Relaxed structures: I-43d Sc4C3(110) on Pm-3m LaAlO3(110)

1 cell of Sc4C3(110) on 2 of LaAlO3(110), with [1-1-1] along [1-11]; the film is strained by +5.0% and +5.0% in the plane and −2.5% along its normal. The learned potential PET-MAD placed the film on the substrate, for up to three pairs of terminations. DFT then relaxed up to 6 Å on each side of the interface, with the rest of the substrate held and the rest of the film rigid, and the same atoms of each slab alone.

The interface (14 Al, 27 C, 14 La, 42 O and 36 Sc atoms), relaxed in r2SCAN+rVV10:
133
Lattice="3.7748 5.3384 0 -3.7748 5.3384 0 0 0 56" pbc="T T F"
O -1.887 4.324 7.527
O 1.888 4.324 7.527
O 0.001 2.529 8.427
O 0.001 7.867 8.427
La 0.001 5.275 8.491
La 0.001 10.613 8.491
Al -1.886 2.825 8.6
Al 1.889 2.824 8.6
O -1.886 6.617 9.735
O 1.889 6.617 9.735
O -1.887 3.895 10.053
O 1.887 3.895 10.053
O 0 0.019 11.211
La -0.002 2.647 11.236
Al -1.887 5.342 11.21
Al 1.888 5.342 11.21
O 0 5.357 11.211
La -0.002 7.986 11.236
O -1.887 6.718 12.505
O 1.888 6.718 12.505
O -1.885 4.064 12.619
O 1.89 4.064 12.619
La 0 0 13.887
Al -1.887 2.669 13.887
O 0 2.669 13.887
Al 1.887 2.669 13.887
La 0 5.338 13.887
O 0 8.008 13.887
O -1.887 4.004 15.222
O 1.887 4.004 15.222
O -1.887 6.673 15.222
O 1.887 6.673 15.222
O 0 0 16.556
La 0 2.669 16.556
Al -1.887 5.338 16.556
O 0 5.338 16.556
Al 1.887 5.338 16.556
La 0 8.008 16.556
O -1.887 4.004 17.891
O 1.887 4.004 17.891
O -1.887 6.673 17.891
O 1.887 6.673 17.891
La 0 0 19.225
Al -1.887 2.669 19.225
O 0 2.669 19.225
Al 1.887 2.669 19.225
La 0 5.338 19.225
O 0 8.008 19.225
O -1.888 4.034 20.532
O 1.893 4.061 20.497
O -1.897 6.714 20.619
O 1.898 6.717 20.612
O 0.008 0.016 21.909
La -0.037 2.708 21.879
Al -1.857 5.321 21.917
O 0 5.348 21.855
Al 1.867 5.332 21.889
La 0.029 7.959 21.904
O 1.89 3.923 23.074
O -1.916 3.885 23.166
O -1.873 6.566 23.379
O 1.896 6.568 23.371
Al 1.841 2.761 24.415
La -3.736 5.337 24.385
O -0.052 7.924 24.498
O 0.045 2.615 24.567
Al -1.817 2.663 24.694
La 0.126 5.368 24.947
O 2.069 4.056 25.718
O -1.962 4.176 25.812
C 1.623 6.861 26.582
Sc -0.19 8.28 26.579
Sc -0.346 0.806 27.581
C -1.662 6.828 27.663
Sc -1.432 3.655 27.905
Sc 0.451 6.522 28.573
C 0.313 9.331 28.562
Sc 1.898 3.392 28.881
C -0.974 1.721 29.438
Sc -2.417 5.912 29.649
C 0.015 4.763 29.885
C -1.333 7.815 30.816
Sc 0.842 8.525 30.757
Sc 2.28 5.551 31.049
Sc 0.168 2.883 31.226
C -3.138 5.211 31.76
Sc -0.769 5.89 31.867
C 1.675 7.205 32.493
C 0.637 3.855 33.224
Sc -0.935 8.543 33.227
Sc 0.278 0.971 33.692
Sc -1.607 3.641 33.77
Sc 0.952 5.873 34.233
C -1.252 6.525 34.24
C -0.215 9.872 34.969
C -1.251 2.543 35.704
Sc 0.953 3.192 35.708
Sc -1.612 5.431 36.173
Sc 0.276 8.098 36.247
C 0.637 5.211 36.717
Sc 2.837 5.86 36.71
C -2.1 7.205 37.45
Sc -0.935 3.205 38.184
C 0.637 9.194 38.181
Sc 0.278 6.309 38.65
Sc 2.168 3.641 38.728
Sc -2.823 5.873 39.191
C 2.523 6.525 39.197
C -0.215 4.534 39.926
C -1.251 7.881 40.661
Sc 0.953 8.53 40.665
Sc 2.163 5.43 41.131
Sc 0.276 2.759 41.204
C -3.138 5.211 41.674
Sc -0.938 5.86 41.668
C 1.675 7.205 42.407
C 0.637 3.855 43.138
Sc -0.935 8.543 43.141
Sc 0.203 0.931 43.647
Sc -1.562 3.622 43.685
Sc 0.917 5.896 44.101
C -1.295 6.547 44.133
C -0.276 9.836 45.019
C -1.135 2.302 45.422
Sc 1.08 3.156 45.491
Sc -1.742 5.523 46.097
Sc 0.457 7.993 46.157
Sc 2.602 5.784 46.708
C 0.399 5.206 46.771
C -2.15 7.287 47.331
Sc -0.361 3.145 47.792
C 1.349 8.012 48.118
Sc -0.269 6.684 48.495

The strained slab of I-43d Sc4C3(110) alone (27 C and 36 Sc atoms), relaxed in r2SCAN+rVV10:
63
Lattice="3.7748 5.3384 0 -3.7748 5.3384 0 0 0 35.84" pbc="T T F"
Sc -0.15 7.982 6.878
C 1.626 6.883 7.269
Sc -0.215 0.735 7.76
C -1.776 7.02 8.1
Sc -1.246 3.371 8.572
C 0.407 9.304 8.73
Sc 0.455 6.473 9.112
Sc 2.058 3.506 9.3
C -0.993 1.546 9.939
Sc -2.548 5.92 9.986
C -0.139 4.659 10.331
C -1.25 7.86 11.247
Sc 0.935 8.527 11.243
Sc 2.283 5.512 11.611
Sc 0.239 2.842 11.684
C -3.102 5.223 12.22
Sc -0.82 5.881 12.266
C 1.711 7.217 12.953
C 0.674 3.867 13.684
Sc -0.898 8.555 13.687
Sc 0.315 0.983 14.153
Sc -1.57 3.653 14.231
Sc 0.988 5.885 14.694
C -1.216 6.537 14.7
C -0.178 9.885 15.429
C -1.215 2.555 16.164
Sc 0.989 3.204 16.168
Sc -1.576 5.443 16.634
Sc 0.312 8.11 16.707
C 0.673 5.223 17.177
Sc 2.873 5.872 17.171
C -2.063 7.217 17.91
Sc -0.898 3.217 18.644
C 0.674 9.206 18.641
Sc 0.315 6.322 19.11
Sc 2.204 3.653 19.188
Sc -2.787 5.885 19.651
C 2.559 6.537 19.657
C -0.178 4.546 20.387
C -1.215 7.893 21.122
Sc 0.989 8.543 21.125
Sc 2.199 5.443 21.591
Sc 0.312 2.772 21.664
C -3.102 5.223 22.134
Sc -0.901 5.872 22.128
C 1.711 7.217 22.868
C 0.674 3.867 23.598
Sc -0.898 8.555 23.601
Sc 0.24 0.943 24.107
Sc -1.525 3.634 24.145
Sc 0.953 5.908 24.562
C -1.259 6.559 24.594
C -0.24 9.848 25.479
C -1.099 2.314 25.882
Sc 1.116 3.168 25.952
Sc -1.706 5.535 26.557
Sc 0.493 8.006 26.617
C 0.435 5.218 27.231
Sc 2.638 5.796 27.168
C -2.113 7.299 27.791
Sc -0.325 3.157 28.253
C 1.385 8.025 28.578
Sc -0.232 6.696 28.956

The interface (14 Al, 27 C, 14 La, 42 O and 36 Sc atoms), relaxed in r2SCAN+rVV10:
133
Lattice="3.7748 5.3384 0 -3.7748 5.3384 0 0 0 56" pbc="T T F"
O -1.887 4.324 6.911
O 1.888 4.324 6.911
O 0.001 2.529 7.811
O 0.001 7.867 7.811
La 0.001 5.275 7.875
La 0.001 10.613 7.875
Al -1.886 2.825 7.984
Al 1.889 2.824 7.984
O -1.886 6.617 9.119
O 1.889 6.617 9.119
O -1.887 3.895 9.437
O 1.887 3.895 9.437
O 0 0.019 10.595
La -0.002 2.647 10.62
Al -1.887 5.342 10.594
Al 1.888 5.342 10.594
O 0 5.357 10.595
La -0.002 7.986 10.62
O -1.887 6.718 11.888
O 1.888 6.718 11.888
O -1.885 4.064 12.003
O 1.89 4.064 12.003
La 0 0 13.271
Al -1.887 2.669 13.271
O 0 2.669 13.271
Al 1.887 2.669 13.271
La 0 5.338 13.271
O 0 8.008 13.271
O -1.887 4.004 14.605
O 1.887 4.004 14.605
O -1.887 6.673 14.605
O 1.887 6.673 14.605
O 0 0 15.94
La 0 2.669 15.94
Al -1.887 5.338 15.94
O 0 5.338 15.94
Al 1.887 5.338 15.94
La 0 8.008 15.94
O -1.887 4.004 17.275
O 1.887 4.004 17.275
O -1.887 6.673 17.275
O 1.887 6.673 17.275
La 0 0 18.609
Al -1.887 2.669 18.609
O 0 2.669 18.609
Al 1.887 2.669 18.609
La 0 5.338 18.609
O 0 8.008 18.609
O -1.888 4.035 19.911
O 1.894 4.042 19.898
O -1.889 6.709 19.98
O 1.893 6.714 19.994
O 0.005 5.376 21.236
O 0.006 10.667 21.235
La 0.01 2.581 21.256
Al -1.905 5.331 21.29
Al 1.914 5.335 21.293
La 0.003 8.046 21.254
O -1.764 3.907 22.531
O 1.782 3.919 22.486
O -1.814 6.646 22.694
O 1.838 6.629 22.742
La -0.028 5.354 23.737
Al -1.864 2.732 23.904
Al 1.884 2.795 23.859
O 0.079 2.327 24.133
O -0.023 7.964 24.103
La 0.046 10.513 24.887
O 1.584 4.193 25.124
O -1.599 4.01 25.205
Sc -0.009 2.95 26.274
C -0.541 0.938 26.986
Sc 1.133 5.616 26.986
C 0.992 3.739 27.989
C 0.085 6.906 28.623
Sc -1.554 2.208 28.813
Sc -2.157 7.17 28.943
Sc -0.346 9.771 28.893
Sc 0.107 4.891 29.669
C -2.024 4.131 29.768
C 3.064 6.156 30.329
C 1.821 2.897 31.019
Sc 0.221 7.661 31.066
Sc -2.364 5.389 31.517
Sc -0.386 2.656 31.605
Sc 2.132 4.913 32.015
C -0.064 5.591 32.069
C 0.974 8.936 32.803
C -0.064 1.609 33.533
Sc -1.636 7.598 33.536
Sc -0.423 4.493 34.002
Sc 1.467 7.161 34.08
C 1.822 4.277 34.549
Sc 0.251 10.268 34.543
C -0.916 6.268 35.279
Sc 0.252 2.272 36.017
C -1.952 2.921 36.014
Sc 1.462 5.372 36.483
Sc -0.425 8.043 36.556
C -0.064 0.253 37.027
Sc -1.639 4.942 37.02
C 0.974 3.598 37.76
C -0.064 6.947 38.491
Sc 2.139 7.598 38.494
Sc -2.308 7.161 39.038
Sc -0.423 9.831 38.959
C -1.953 4.277 39.507
Sc 0.251 4.929 39.5
C 2.859 6.268 40.236
C 1.822 2.921 40.971
Sc 0.252 7.61 40.975
Sc -2.313 5.372 41.441
Sc -0.425 2.704 41.514
Sc 2.136 4.942 41.977
C -0.064 5.591 41.984
C 0.974 8.936 42.717
C -0.064 1.609 43.448
Sc -1.636 7.598 43.451
Sc -0.414 4.508 43.894
Sc 1.4 7.137 43.966
C 1.837 4.303 44.427
Sc 0.265 10.204 44.464
C -0.74 6.314 45.145
C -2.039 3.01 45.746
Sc 0.095 2.312 45.864
Sc 1.594 5.361 46.362
Sc -0.337 7.999 46.69
Sc -1.531 4.918 46.819
C 0.06 0.351 46.937
C 0.851 3.629 47.634
C -0.678 6.416 48.27
Sc 1.006 1.62 48.585
Sc 0.656 5.127 49.129

The strained slab of I-43d Sc4C3(110) alone (27 C and 36 Sc atoms), relaxed in r2SCAN+rVV10:
63
Lattice="3.7748 5.3384 0 -3.7748 5.3384 0 0 0 35.84" pbc="T T F"
Sc 0.68 1.979 6.535
Sc 1.033 5.48 7.118
C 3.125 6.013 7.391
C 0.787 3.47 8.016
C 0.065 6.783 8.715
Sc -1.488 2.208 8.843
Sc -0.301 9.792 9.006
Sc -2.165 7.103 9.302
Sc 0.1 4.825 9.815
C -2.011 4.083 9.958
C 3.082 6.162 10.507
C 1.855 2.866 11.208
Sc 0.288 7.636 11.215
Sc -2.348 5.334 11.715
Sc -0.383 2.622 11.771
Sc 2.155 4.893 12.171
C -0.039 5.545 12.236
C 0.999 8.889 12.969
C -0.039 1.562 13.7
Sc -1.611 7.551 13.703
Sc -0.398 4.446 14.168
Sc 1.492 7.114 14.247
C 1.847 4.23 14.716
Sc 0.276 10.221 14.709
C -0.891 6.221 15.445
Sc 0.277 2.225 16.184
C -1.928 2.874 16.18
Sc 1.487 5.325 16.65
Sc -0.4 7.996 16.723
C -0.039 0.206 17.193
Sc -1.614 4.895 17.187
C 0.999 3.551 17.926
C -0.039 6.9 18.657
Sc 2.164 7.551 18.66
Sc -0.398 9.784 19.126
Sc -2.283 7.114 19.204
C -1.928 4.23 19.673
Sc 0.276 4.882 19.667
C 2.884 6.221 20.403
C 1.847 2.874 21.137
Sc 0.277 7.563 21.141
Sc -2.288 5.325 21.607
Sc -0.4 2.658 21.68
Sc 2.161 4.895 22.144
C -0.039 5.545 22.15
C 0.999 8.889 22.884
C -0.039 1.562 23.614
Sc -1.611 7.551 23.617
Sc -0.39 4.462 24.06
Sc 1.425 7.09 24.132
C 1.862 4.256 24.593
Sc 0.29 10.157 24.631
C -0.715 6.267 25.311
C -2.014 2.963 25.912
Sc 0.12 2.265 26.031
Sc 1.619 5.314 26.529
Sc -0.312 7.952 26.856
Sc -1.507 4.871 26.986
C 0.085 0.304 27.104
C 0.876 3.582 27.801
C -0.653 6.369 28.437
Sc 1.031 1.573 28.752
Sc 0.681 5.08 29.296
